Relaxed structures: Pnma SrCaSn(101) on Fm-3m BaSe(100)

2 cells of SrCaSn(101) on 6 of BaSe(100), with [010] along [01-3]; the film is strained by +4.4% and −4.5% in the plane and +0.1% along its normal. The learned potential PET-MAD placed the film on the substrate, for up to three pairs of terminations. DFT then relaxed up to 6 Å on each side of the interface, with the rest of the substrate held and the rest of the film rigid, and the same atoms of each slab alone.

The interface (36 Ba, 32 Ca, 36 Se, 32 Sn and 32 Sr atoms), relaxed in r2SCAN+rVV10:
168
Lattice="4.6734 9.3468 0 -9.3468 9.3468 0 0 0 56" pbc="T T F"
Se 0.002 0.005 6.657
Ba -2.334 2.341 6.68
Se -4.672 4.679 6.657
Se 0.002 4.679 6.657
Ba -7.008 7.014 6.68
Ba -2.334 7.014 6.68
Ba 2.339 7.014 6.68
Se -4.672 9.352 6.657
Se 0.002 9.352 6.657
Ba -7.008 11.687 6.68
Ba -2.334 11.687 6.68
Se -4.672 14.026 6.657
Ba 0.003 0.005 9.91
Se -2.335 2.343 9.915
Ba -4.67 4.679 9.91
Ba 0.003 4.679 9.91
Se -7.008 7.017 9.915
Se -2.335 7.017 9.915
Se 2.338 7.017 9.915
Ba -4.67 9.352 9.91
Ba 0.003 9.352 9.91
Se -7.008 11.69 9.915
Se -2.335 11.69 9.915
Ba -4.67 14.026 9.91
Se 0 0 13.23
Ba -2.337 2.337 13.23
Se -4.673 4.673 13.23
Se 0 4.673 13.23
Ba -7.01 7.01 13.23
Ba -2.337 7.01 13.23
Ba 2.337 7.01 13.23
Se -4.673 9.347 13.23
Se 0 9.347 13.23
Ba -7.01 11.684 13.23
Ba -2.337 11.684 13.23
Se -4.673 14.02 13.23
Ba 0 0 16.535
Se -2.337 2.337 16.535
Ba -4.673 4.673 16.535
Ba 0 4.673 16.535
Se -7.01 7.01 16.535
Se -2.337 7.01 16.535
Se 2.337 7.01 16.535
Ba -4.673 9.347 16.535
Ba 0 9.347 16.535
Se -7.01 11.684 16.535
Se -2.337 11.684 16.535
Ba -4.673 14.02 16.535
Se -4.651 4.708 19.829
Ba 2.37 6.921 19.845
Ba -2.351 7.058 19.825
Se -4.685 9.386 19.836
Se 4.601 9.36 19.767
Ba -2.296 11.657 19.816
Ba -2.333 16.342 19.773
Se -0.029 4.686 19.914
Se 0.092 9.27 19.868
Ba -7.01 11.697 19.866
Ba 2.286 11.705 19.869
Se -4.664 13.965 19.904
Ba 4.654 9.349 22.887
Se -2.547 16.5 22.866
Se -2.026 11.622 22.951
Ba -4.712 4.906 23.146
Se -2.356 7.131 23.08
Ba -0.22 4.62 23.239
Ba 0.126 9.195 23.189
Ba -4.793 9.429 23.212
Se -7.191 11.744 23.19
Se 2.285 11.571 23.328
Ba -4.409 13.817 23.345
Se 2.495 6.798 23.81
Sr -1.112 11.861 25.855
Sr -2.687 7.53 26.116
Sn -1.646 15.204 26.216
Ca 2.803 10.993 26.312
Sr -7.171 11.959 26.331
Sr -4.645 16.608 26.305
Sn -4.173 10.747 26.409
Ca 1.085 6.344 26.492
Sn -1.465 4.592 27.011
Sn 0.404 9.207 27.246
Ca -5.931 8.566 27.633
Ca -3.584 13.4 27.817
Ca -4.351 5.156 28.512
Sn -8.762 9.754 28.616
Ca -2.234 10.05 28.77
Sn -6.37 14.452 28.787
Ca 0.254 3.427 29.37
Ca 2.634 8.122 29.378
Sr -0.885 6.733 29.899
Sr 1.358 11.316 29.981
Sr -5.48 11.267 30.116
Sn -4.096 7.929 30.247
Sr -2.979 15.988 30.197
Sn -1.687 12.705 30.347
Sr 0.131 0.676 32.222
Sn -1.194 3.955 32.197
Sr 2.468 5.349 32.222
Sn 1.143 8.629 32.197
Sr -4.345 5.277 32.484
Sr -2.008 9.95 32.484
Ca -5.643 8.613 32.964
Ca -3.306 13.286 32.964
Sn -6.059 11.646 33.551
Sn -3.722 16.319 33.551
Ca -0.775 6.642 33.871
Ca 1.562 11.316 33.871
Ca 0.56 3.316 34.864
Ca 2.897 7.99 34.864
Sn -3.503 7.656 35.184
Sn -1.166 12.33 35.184
Ca -3.918 10.69 35.77
Ca -1.581 15.364 35.77
Sr -7.551 9.354 36.25
Sr -5.215 14.027 36.25
Sr -2.683 4.602 36.515
Sn 0.979 5.997 36.538
Sr -0.346 9.276 36.515
Sn 3.315 10.67 36.538
Sn -5.467 11.273 38.532
Sn -3.13 15.946 38.532
Sr -4.142 7.993 38.557
Sr -1.805 12.667 38.557
Sr 0.729 3.247 38.819
Sr 3.066 7.92 38.819
Ca -0.569 6.583 39.299
Ca 1.768 11.257 39.299
Sn -3.321 4.943 39.886
Sn -0.985 9.616 39.886
Ca -7.384 9.286 40.206
Ca -5.048 13.96 40.206
Ca -3.713 10.634 41.2
Ca -1.376 15.307 41.2
Sn -0.765 0.953 41.519
Sn 1.571 5.627 41.519
Ca -1.181 3.987 42.106
Ca 1.156 8.661 42.106
Sr -2.478 7.324 42.585
Sr -0.141 11.998 42.585
Sn -5.631 8.641 42.873
Sr -6.956 11.92 42.85
Sn -3.294 13.314 42.873
Sr -4.619 16.593 42.85
Sn -2.74 4.607 44.771
Sn -0.403 9.28 44.771
Sr 0.841 5.967 44.901
Sr 3.177 10.641 44.901
Sr -5.854 5.892 45.122
Sr -3.518 10.565 45.122
Ca -7.141 9.187 45.668
Ca -4.804 13.86 45.668
Sn -7.546 12.216 46.34
Sn -5.209 16.889 46.34
Ca -2.348 7.319 46.49
Ca -0.011 11.992 46.49
Ca -1.007 3.958 47.448
Ca 1.33 8.632 47.448
Sn -5.092 8.128 47.883
Sn -2.756 12.801 47.883
Ca -5.288 11.125 48.439
Ca -2.951 15.798 48.439
Sr 0.091 0.662 48.751
Sr 2.428 5.335 48.751
Sn -0.56 6.637 48.937
Sn 1.777 11.31 48.937
Sr -3.783 5.268 49.358
Sr -1.446 9.941 49.358

The strained slab of Pnma SrCaSn(101) alone (32 Ca, 32 Sn and 32 Sr atoms), relaxed in r2SCAN+rVV10:
96
Lattice="4.6734 9.3468 0 -9.3468 9.3468 0 0 0 38.4" pbc="T T F"
Sr -3.075 7.343 7.348
Sr -0.739 12.017 7.348
Sn -3.96 10.646 7.784
Sn -1.623 15.319 7.784
Sr -6.944 11.919 8.024
Sr -4.607 16.593 8.024
Ca 0.755 6.146 8.308
Ca 3.092 10.82 8.308
Sn -1.766 4.467 8.802
Sn 0.571 9.14 8.802
Ca -5.829 8.635 9.272
Ca -3.493 13.309 9.272
Ca -4.509 5.263 10.209
Ca -2.172 9.937 10.209
Sn -8.664 9.717 10.365
Sn -6.327 14.391 10.365
Ca 0.286 3.4 11.05
Ca 2.623 8.074 11.05
Sr -1.004 6.69 11.616
Sr 1.332 11.363 11.616
Sr -5.344 11.283 11.816
Sr -3.008 15.956 11.816
Sn -4.096 7.97 11.95
Sn -1.76 12.643 11.95
Sr 0.111 0.667 13.876
Sn -1.213 3.947 13.851
Sr 2.448 5.341 13.876
Sn 1.123 8.62 13.851
Sr -4.364 5.268 14.138
Sr -2.028 9.942 14.138
Ca -5.662 8.604 14.618
Ca -3.326 13.278 14.618
Sn -6.078 11.637 15.205
Sn -3.742 16.311 15.205
Ca -0.794 6.634 15.525
Ca 1.542 11.307 15.525
Ca 0.54 3.308 16.519
Ca 2.877 7.981 16.519
Sn -3.522 7.648 16.838
Sn -1.186 12.321 16.838
Ca -3.937 10.682 17.425
Ca -1.601 15.355 17.425
Sr -7.571 9.345 17.904
Sr -5.234 14.019 17.904
Sr -2.703 4.594 18.169
Sn 0.959 5.988 18.192
Sr -0.366 9.267 18.169
Sn 3.296 10.662 18.192
Sr -4.162 7.985 20.211
Sn -5.486 11.264 20.186
Sr -1.825 12.658 20.211
Sn -3.15 15.938 20.186
Sr 0.71 3.239 20.473
Sr 3.046 7.912 20.473
Ca -0.589 6.575 20.953
Ca 1.748 11.248 20.953
Sn -3.341 4.934 21.54
Sn -1.004 9.608 21.54
Ca -7.404 9.278 21.86
Ca -5.067 13.951 21.86
Ca -3.733 10.625 22.854
Ca -1.396 15.299 22.854
Sn -0.785 0.945 23.173
Sn 1.551 5.618 23.173
Ca -1.2 3.979 23.76
Ca 1.137 8.652 23.76
Sr -2.497 7.316 24.239
Sr -0.16 11.989 24.239
Sn -5.651 8.632 24.527
Sr -6.976 11.911 24.505
Sn -3.314 13.306 24.527
Sr -4.639 16.585 24.505
Sn -2.759 4.599 26.425
Sn -0.423 9.272 26.425
Sr 0.821 5.959 26.555
Sr 3.158 10.632 26.555
Sr -5.874 5.884 26.776
Sr -3.537 10.557 26.776
Ca -7.16 9.178 27.322
Ca -4.824 13.852 27.322
Sn -7.565 12.207 27.994
Sn -5.229 16.881 27.994
Ca -2.368 7.31 28.145
Ca -0.031 11.984 28.145
Ca -1.027 3.95 29.102
Ca 1.31 8.623 29.102
Sn -5.112 8.12 29.537
Sn -2.775 12.793 29.537
Ca -5.308 11.116 30.094
Ca -2.971 15.79 30.094
Sr 0.072 0.654 30.405
Sr 2.408 5.327 30.405
Sn -0.579 6.628 30.591
Sn 1.758 11.302 30.591
Sr -3.802 5.26 31.012
Sr -1.466 9.933 31.012
